Relaxed surfaces of Co2Cu3Se4 (P-42m)

Miller indices refer to the conventional cell with roughly a = 5.5 Å, c = 5.5 Å. A slab's termination, or an adsorbate's site, needn't be the most stable one. Unless it was free, the lattice is the bulk crystal's, which may come from another functional.

A (100) slab (4 Co, 6 Cu and 8 Se atoms, net moment 1.5 μB), relaxed in r2SCAN with the first 9 atoms held:
18
Lattice="5.5908 0 0 0 5.5271 0 0 0 23.8063" pbc="T T F"
Co 0 0 9.834
Co 2.795 0 9.834
Cu 0 2.764 9.834
Se 4.166 1.376 11.209
Se 1.425 4.152 11.209
Cu 0 0 12.597
Cu 2.795 2.764 12.597
Se 1.425 1.376 13.985
Se 4.166 4.152 13.985
Cu 2.795 2.764 7.228
Cu 0 0 7.339
Se 1.439 1.394 8.346
Se 4.152 4.133 8.346
Co 2.795 0 15.334
Co 0 0 15.408
Cu 0 2.764 15.396
Se 4.185 1.29 16.681
Se 1.406 4.237 16.681

A (111) slab (8 Co, 12 Cu and 16 Se atoms, net moment 3.4 μB), relaxed in r2SCAN with the first 18 atoms held:
36
Lattice="7.8617 0 0 3.9759 6.7822 0 0 0 25.3512" pbc="T T F"
Co 5.874 3.365 10.273
Cu 9.805 3.365 10.273
Cu 7.862 6.756 10.273
Cu 11.793 6.756 10.273
Se 1.905 1.092 11.097
Se 5.866 1.119 11.058
Se 3.932 4.495 11.058
Se 7.816 4.478 11.082
Co 3.886 2.226 11.875
Co 1.898 1.087 13.476
Cu 5.829 1.087 13.476
Cu 3.886 4.478 13.476
Cu 7.817 4.478 13.476
Se 3.84 2.2 14.286
Se 7.818 2.217 14.262
Se 5.866 5.623 14.262
Se 9.767 5.596 14.3
Co 11.748 6.731 15.078
Se 11.801 6.761 7.633
Se 9.885 3.476 7.755
Se 7.998 6.77 7.755
Se 5.835 3.343 7.888
Cu 7.907 2.211 7.974
Cu 5.907 5.703 7.974
Co 9.999 5.729 8.612
Cu 3.82 2.189 8.745
Co 7.861 4.504 8.707
Cu 3.824 2.191 16.696
Cu 7.747 2.164 16.684
Cu 5.785 5.589 16.684
Co 9.792 5.61 16.684
Se 9.762 3.383 17.533
Se 7.855 6.71 17.533
Se 11.703 6.705 17.459
Se 5.766 3.303 17.573
Co 7.733 4.431 17.744

A (211) slab (10 Co, 15 Cu and 20 Se atoms, net moment 3 μB), relaxed in r2SCAN with the first 18 atoms held:
45
Lattice="7.8617 0 0 -0.0901 9.6098 0 0 0 24.3251" pbc="T T F"
Se 7.818 0.841 10.456
Se 3.84 0.865 10.473
Co 7.772 3.252 10.47
Cu 3.796 8.057 10.47
Cu 7.727 8.057 10.47
Cu 1.853 4.86 11.6
Co 5.784 4.86 11.6
Se 5.776 7.239 11.591
Se 1.815 7.278 11.618
Cu 3.841 1.662 12.73
Cu 7.772 1.662 12.73
Se 3.842 4.056 12.717
Se 7.725 4.08 12.734
Co 3.796 6.467 12.73
Se 1.89 0.845 13.852
Se 5.791 0.883 13.879
Co 1.808 8.075 13.861
Cu 5.739 8.075 13.861
Se 5.905 0.855 7.046
Se 1.909 1.057 7.106
Cu 1.847 8.494 7.931
Co 3.898 0.376 7.997
Se 3.87 7.312 8.107
Se 7.763 7.29 8.068
Co 5.865 8.56 8.371
Cu 7.745 5.182 8.935
Cu 5.841 1.644 9.309
Se 1.906 4.055 9.291
Co 1.887 1.665 9.354
Se 5.731 4.079 9.375
Cu 3.796 5.53 9.763
Se 7.732 7.221 14.913
Cu 3.717 4.857 14.954
Se 3.74 7.251 14.985
Cu 7.773 4.826 15.097
Co 7.604 9.521 15.177
Cu 3.96 0.023 15.287
Co 5.812 1.657 16.23
Cu 1.881 1.051 16.275
Se 5.741 4.024 16.269
Co 3.587 2.952 16.535
Se 1.859 4.524 16.54
Cu 0.2 2.89 16.58
Se 7.657 0.725 17.396
Se 3.937 0.865 17.516

A (221) slab (12 Co, 18 Cu and 24 Se atoms, net moment 4 μB), relaxed in r2SCAN with the first 20 atoms held:
54
Lattice="7.8165 0 0 3.9083 11.845 0 0 0 25.1917" pbc="T T F"
Se 3.908 9.969 10.743
Se 7.817 9.963 10.759
Cu 3.908 5.338 11.203
Co 7.817 5.338 11.203
Se 5.871 6.631 11.656
Se 9.762 6.631 11.656
Cu 1.954 2.054 12.126
Cu 5.862 2.054 12.126
Co 7.817 7.976 12.126
Se 3.908 3.396 12.604
Se 7.817 3.402 12.588
Cu 3.908 10.615 13.048
Co 7.817 10.615 13.048
Se 1.963 0.064 13.5
Se 5.854 0.064 13.5
Co 3.908 1.409 13.97
Cu 5.862 7.332 13.97
Cu 9.771 7.332 13.97
Se 3.908 8.674 14.449
Se 7.817 8.68 14.432
Se 3.908 11.239 7.156
Se 5.767 7.958 7.857
Se 9.864 7.958 7.857
Co 3.907 9.372 8.36
Se 3.908 4.584 8.785
Co 3.907 6.873 8.772
Se 7.816 4.853 8.874
Cu 7.815 7.278 8.889
Co 7.816 0.035 9.332
Cu 1.909 3.579 9.262
Cu 5.907 3.578 9.262
Se 1.978 1.29 9.756
Se 5.838 1.29 9.756
Cu 5.874 8.601 10.199
Cu 9.759 8.601 10.199
Co 7.816 2.497 10.374
Cu 3.908 0.549 11.095
Co 3.907 3.959 14.927
Cu 7.832 3.6 14.999
Co 3.912 6.49 15.212
Se 5.954 5.208 15.342
Se 1.869 5.228 15.373
Cu 2.132 0.637 15.887
Cu 5.689 0.633 15.888
Co 3.913 11.213 15.897
Se 3.911 2.077 16.313
Cu 7.825 10.215 16.297
Se 7.817 1.742 16.392
Co 3.914 8.865 16.926
Cu 2.612 6.23 17.309
Cu 5.228 6.226 17.281
Se 5.729 10.43 17.257
Se 9.916 10.431 17.264
Se 3.932 7.347 18.754

A (101) slab (12 Co, 18 Cu and 24 Se atoms, net moment 3.7 μB), relaxed in r2SCAN:
54
Lattice="7.8617 0 0 0 11.0543 0 0 0 25.9612" pbc="T T F"
Se 4.079 9.474 6.847
Se 0.143 9.995 6.904
Cu 2.293 10.471 7.855
Co 5.961 9.835 8.122
Cu 0.299 8.303 8.457
Se 5.937 1.177 8.901
Cu 3.911 8.435 8.979
Co 0.19 0.007 9.089
Se 2.137 1.43 9.121
Se 2.082 6.937 9.106
Se 6.094 7.337 9.115
Cu 7.857 2.423 9.613
Cu 4.17 1.836 10.462
Co 0.189 7.317 10.739
Se 0.103 4.326 10.897
Se 4.108 4.281 10.889
Cu 6.018 5.723 10.943
Co 2.127 5.552 10.961
Cu 5.973 11.035 11.032
Co 2.119 0.085 11.095
Se 3.971 9.652 11.113
Se 0.212 9.754 11.105
Cu 0.153 2.941 12.793
Cu 4.176 2.773 12.853
Se 1.983 6.904 12.905
Co 4.086 0.031 12.995
Se 2.107 1.497 12.973
Co 4.046 5.558 12.966
Se 6.025 7.025 12.989
Se 6.149 1.377 13.057
Cu 3.956 8.301 13.108
Cu 0.117 8.468 13.168
Se 4.161 4.124 14.849
Se 0.058 4.226 14.857
Cu 2.159 5.508 14.929
Co 6.013 5.612 14.866
Co 6.005 0.024 15
Cu 2.114 0.196 15.018
Se 4.024 9.808 15.073
Se 0.167 9.853 15.065
Co 0.081 1.79 15.222
Cu 3.962 7.364 15.499
Cu 0.275 7.95 16.348
Se 2.038 1.81 16.846
Se 5.994 6.957 16.84
Se 6.049 1.41 16.855
Co 0.08 5.534 16.872
Cu 4.221 2.908 16.982
Se 2.195 6.704 17.06
Cu 7.833 2.776 17.504
Co 2.171 4.308 17.839
Cu 5.839 4.944 18.106
Se 4.053 3.946 19.114
Se 0.127 4.468 19.057
